Relaxed structures: P-3m1 TiS2(0001) on Fm-3m RbBr(100)

12 cells of TiS2(0001) on 5 of RbBr(100), with [11-20] along [001]; the film is strained by +0.5% and −3.3% in the plane and +1.7% along its normal. The learned potential PET-MAD placed the film on the substrate, for up to three pairs of terminations. DFT then relaxed up to 6 Å on each side of the interface, with the rest of the substrate held and the rest of the film rigid, and the same atoms of each slab alone.

The interface (30 Br, 30 Rb, 96 S and 48 Ti atoms), relaxed in r2SCAN+rVV10:
204
Lattice="4.8483 4.8483 0 -14.5449 9.6966 0 0 0 53.76" pbc="T T F"
Rb -2.424 2.425 6.527
Rb 2.424 2.425 6.527
Br -4.849 4.847 6.526
Br -0.001 4.847 6.526
Br 4.847 4.847 6.526
Rb -7.272 7.273 6.527
Rb -2.424 7.273 6.527
Br -9.698 9.696 6.526
Br -4.849 9.696 6.526
Rb -7.272 12.121 6.527
Br -2.429 2.424 9.949
Br 2.419 2.424 9.949
Rb -4.837 4.857 9.941
Rb 0.011 4.857 9.941
Br -7.277 7.272 9.949
Br -2.429 7.273 9.949
Rb -14.534 9.705 9.941
Rb -9.685 9.705 9.941
Rb -4.837 9.705 9.941
Br -7.277 12.121 9.949
Br 0 0 13.381
Rb -2.424 2.424 13.381
Rb 2.424 2.424 13.381
Br -4.848 4.848 13.381
Br 0 4.848 13.381
Rb -7.272 7.272 13.381
Rb -2.424 7.272 13.381
Br -9.697 9.697 13.381
Br -4.848 9.697 13.381
Rb -7.272 12.121 13.381
Rb 0 0 16.809
Br -2.424 2.424 16.809
Br 2.424 2.424 16.809
Rb -4.848 4.848 16.809
Rb 0 4.848 16.809
Br -7.272 7.272 16.809
Br -2.424 7.272 16.809
Rb -9.697 9.697 16.809
Rb -4.848 9.697 16.809
Br -7.272 12.121 16.809
Rb -2.427 2.417 20.221
Br -0.01 4.848 20.229
Rb -7.269 7.261 20.248
Rb -2.437 7.277 20.248
Br -9.702 9.693 20.216
Rb -7.277 12.116 20.218
Rb 2.417 2.426 20.255
Br -4.848 4.839 20.271
Br 4.847 4.845 20.285
Br -4.857 9.697 20.281
Br -2.443 2.427 23.62
Rb -0.032 4.865 23.623
Rb -9.695 9.681 23.592
Br -7.276 12.11 23.621
Rb -0.009 0.009 23.749
Br 2.411 2.437 23.682
Rb -4.846 4.837 23.724
Br -7.271 7.264 23.657
Br -2.429 7.27 23.666
Rb -4.85 9.692 23.749
S -2.658 5.132 26.916
S -5.906 5.961 26.927
S -0.234 7.561 26.915
S -3.478 8.377 26.928
S -1.841 1.892 26.969
S 0.588 4.315 26.962
S -9.139 6.772 26.952
S -6.723 9.193 26.952
S -9.946 9.997 26.995
S -13.16 10.792 26.99
S -7.513 12.415 27.005
S -10.737 13.209 26.99
Ti -4.021 6.498 28.344
Ti -1.586 8.922 28.344
Ti 0.018 2.444 28.403
Ti -3.205 3.263 28.356
Ti 2.454 4.891 28.402
Ti -0.789 5.687 28.359
Ti -7.26 7.309 28.38
Ti -10.495 8.109 28.413
Ti -4.822 9.728 28.367
Ti -8.049 10.545 28.414
Ti -11.294 11.351 28.439
Ti -8.866 13.766 28.422
S -0.532 0.585 29.842
S 1.883 3.016 29.832
S -1.35 3.829 29.794
S -4.573 4.624 29.776
S -7.794 5.424 29.784
S 1.074 6.249 29.794
S -2.147 7.049 29.768
S -5.37 7.845 29.784
S -8.599 8.653 29.823
S -11.834 9.469 29.847
S -6.17 11.069 29.826
S -9.419 11.889 29.847
S -1.9 1.952 32.742
S 0.524 4.376 32.742
S -2.708 5.184 32.742
S -5.94 5.992 32.742
S -9.172 6.8 32.742
S -0.284 7.608 32.742
S -3.516 8.416 32.742
S -6.748 9.224 32.742
S -9.98 10.032 32.742
S -13.212 10.84 32.742
S -7.556 12.457 32.742
S -10.788 13.265 32.742
Ti -0.022 2.499 34.169
Ti -3.254 3.307 34.169
Ti 2.402 4.923 34.169
Ti -0.83 5.731 34.169
Ti -4.062 6.539 34.169
Ti -7.294 7.347 34.169
Ti -10.527 8.155 34.169
Ti -1.638 8.963 34.169
Ti -4.87 9.772 34.169
Ti -8.102 10.58 34.169
Ti -11.335 11.388 34.169
Ti -8.911 13.812 34.169
S -0.569 0.622 35.597
S 1.855 3.046 35.597
S -1.377 3.854 35.597
S -4.609 4.662 35.597
S -7.841 5.47 35.597
S 1.047 6.278 35.597
S -2.185 7.086 35.597
S -5.417 7.894 35.597
S -8.649 8.702 35.597
S -11.882 9.51 35.597
S -6.225 11.126 35.597
S -9.458 11.934 35.597
S -1.9 1.952 38.562
S 0.524 4.376 38.562
S -2.708 5.184 38.562
S -5.94 5.992 38.562
S -9.172 6.8 38.562
S -0.284 7.608 38.562
S -3.516 8.416 38.562
S -6.748 9.224 38.562
S -9.98 10.032 38.562
S -13.212 10.84 38.562
S -7.556 12.457 38.562
S -10.788 13.265 38.562
Ti -0.022 2.499 39.989
Ti -3.254 3.307 39.989
Ti 2.402 4.923 39.989
Ti -0.83 5.731 39.989
Ti -4.062 6.539 39.989
Ti -7.294 7.347 39.989
Ti -10.527 8.155 39.989
Ti -1.638 8.963 39.989
Ti -4.87 9.772 39.989
Ti -8.102 10.58 39.989
Ti -11.335 11.388 39.989
Ti -8.911 13.812 39.989
S -0.569 0.622 41.417
S 1.855 3.046 41.417
S -1.377 3.854 41.417
S -4.609 4.662 41.417
S -7.841 5.47 41.417
S 1.047 6.278 41.417
S -2.185 7.086 41.417
S -5.417 7.894 41.417
S -8.649 8.702 41.417
S -11.882 9.51 41.417
S -6.225 11.126 41.417
S -9.458 11.934 41.417
S -1.937 1.989 44.354
S 0.487 4.413 44.354
S -2.745 5.221 44.354
S -5.977 6.029 44.354
S -9.209 6.837 44.354
S -0.321 7.645 44.354
S -3.553 8.453 44.354
S -6.785 9.261 44.354
S -10.017 10.069 44.354
S -13.25 10.877 44.354
S -7.593 12.494 44.354
S -10.826 13.302 44.354
Ti -0.064 2.53 45.777
Ti -3.296 3.338 45.777
Ti 2.36 4.954 45.777
Ti -0.872 5.762 45.777
Ti -4.104 6.57 45.777
Ti -7.336 7.378 45.777
Ti -10.569 8.187 45.777
Ti -1.68 8.995 45.777
Ti -4.912 9.803 45.777
Ti -8.144 10.611 45.777
Ti -11.377 11.419 45.777
Ti -8.953 13.843 45.777
S -0.609 0.661 47.209
S 1.815 3.086 47.209
S -1.417 3.894 47.209
S -4.649 4.702 47.209
S -7.882 5.51 47.209
S 1.007 6.318 47.209
S -2.225 7.126 47.209
S -5.458 7.934 47.209
S -8.69 8.742 47.209
S -11.922 9.55 47.209
S -6.266 11.166 47.209
S -9.498 11.974 47.209

The strained slab of P-3m1 TiS2(0001) alone (96 S and 48 Ti atoms), relaxed in r2SCAN+rVV10:
144
Lattice="4.8483 4.8483 0 -14.5449 9.6966 0 0 0 33.6" pbc="T T F"
S -1.862 1.91 6.672
S 0.562 4.337 6.673
S -2.672 5.144 6.672
S -5.903 5.951 6.673
S -9.134 6.76 6.67
S -0.245 7.567 6.672
S -3.478 8.375 6.671
S -6.709 9.182 6.67
S -9.942 9.992 6.671
S -13.174 10.8 6.67
S -7.519 12.415 6.67
S -10.752 13.225 6.671
Ti 0.015 2.462 8.1
Ti -3.215 3.269 8.103
Ti 2.448 4.881 8.108
Ti -0.784 5.692 8.103
Ti -4.016 6.499 8.107
Ti -7.249 7.309 8.104
Ti -10.483 8.114 8.101
Ti -1.6 8.927 8.102
Ti -4.83 9.733 8.102
Ti -8.063 10.54 8.101
Ti -11.295 11.349 8.103
Ti -8.865 13.773 8.102
S -0.535 0.585 9.525
S 1.891 3.009 9.528
S -1.341 3.817 9.527
S -4.574 4.626 9.528
S -7.806 5.434 9.527
S 1.081 6.242 9.528
S -2.15 7.05 9.527
S -5.382 7.859 9.528
S -8.615 8.667 9.525
S -11.847 9.473 9.527
S -6.189 11.092 9.525
S -9.421 11.898 9.525
S -1.899 1.956 12.463
S 0.525 4.38 12.463
S -2.707 5.188 12.463
S -5.939 5.996 12.463
S -9.171 6.804 12.463
S -0.283 7.612 12.463
S -3.515 8.42 12.463
S -6.747 9.228 12.463
S -9.979 10.036 12.463
S -13.211 10.844 12.463
S -7.555 12.46 12.463
S -10.787 13.268 12.463
Ti -0.021 2.503 13.89
Ti -3.253 3.311 13.89
Ti 2.403 4.927 13.89
Ti -0.829 5.735 13.89
Ti -4.061 6.543 13.89
Ti -7.293 7.351 13.89
Ti -10.526 8.159 13.89
Ti -1.637 8.967 13.89
Ti -4.869 9.775 13.89
Ti -8.101 10.583 13.89
Ti -11.334 11.391 13.89
Ti -8.909 13.816 13.89
S -0.568 0.625 15.318
S 1.856 3.05 15.318
S -1.376 3.857 15.318
S -4.608 4.666 15.318
S -7.84 5.474 15.318
S 1.048 6.282 15.318
S -2.184 7.09 15.318
S -5.416 7.898 15.318
S -8.648 8.706 15.318
S -11.881 9.514 15.318
S -6.224 11.13 15.318
S -9.457 11.938 15.318
S -1.899 1.956 18.283
S 0.525 4.38 18.283
S -2.707 5.188 18.283
S -5.939 5.996 18.283
S -9.171 6.804 18.283
S -0.283 7.612 18.283
S -3.515 8.42 18.283
S -6.747 9.228 18.283
S -9.979 10.036 18.283
S -13.211 10.844 18.283
S -7.555 12.46 18.283
S -10.787 13.268 18.283
Ti -0.021 2.503 19.71
Ti -3.253 3.311 19.71
Ti 2.403 4.927 19.71
Ti -0.829 5.735 19.71
Ti -4.061 6.543 19.71
Ti -7.293 7.351 19.71
Ti -10.526 8.159 19.71
Ti -1.637 8.967 19.71
Ti -4.869 9.775 19.71
Ti -8.101 10.583 19.71
Ti -11.334 11.391 19.71
Ti -8.909 13.816 19.71
S -0.568 0.625 21.138
S 1.856 3.05 21.138
S -1.376 3.857 21.138
S -4.608 4.666 21.138
S -7.84 5.474 21.138
S 1.048 6.282 21.138
S -2.184 7.09 21.138
S -5.416 7.898 21.138
S -8.648 8.706 21.138
S -11.881 9.514 21.138
S -6.224 11.13 21.138
S -9.457 11.938 21.138
S -1.936 1.993 24.075
S 0.488 4.417 24.075
S -2.744 5.225 24.075
S -5.976 6.033 24.075
S -9.208 6.841 24.075
S -0.32 7.649 24.075
S -3.552 8.457 24.075
S -6.784 9.265 24.075
S -10.016 10.073 24.075
S -13.249 10.881 24.075
S -7.592 12.497 24.075
S -10.825 13.305 24.075
Ti -0.063 2.534 25.498
Ti -3.295 3.342 25.498
Ti 2.361 4.958 25.498
Ti -0.871 5.766 25.498
Ti -4.103 6.574 25.498
Ti -7.335 7.382 25.498
Ti -10.568 8.19 25.498
Ti -1.679 8.998 25.498
Ti -4.911 9.806 25.498
Ti -8.143 10.614 25.498
Ti -11.376 11.422 25.498
Ti -8.951 13.847 25.498
S -0.608 0.665 26.93
S 1.816 3.089 26.93
S -1.416 3.897 26.93
S -4.648 4.705 26.93
S -7.881 5.513 26.93
S 1.008 6.321 26.93
S -2.224 7.129 26.93
S -5.457 7.938 26.93
S -8.689 8.745 26.93
S -11.921 9.554 26.93
S -6.264 11.17 26.93
S -9.497 11.978 26.93
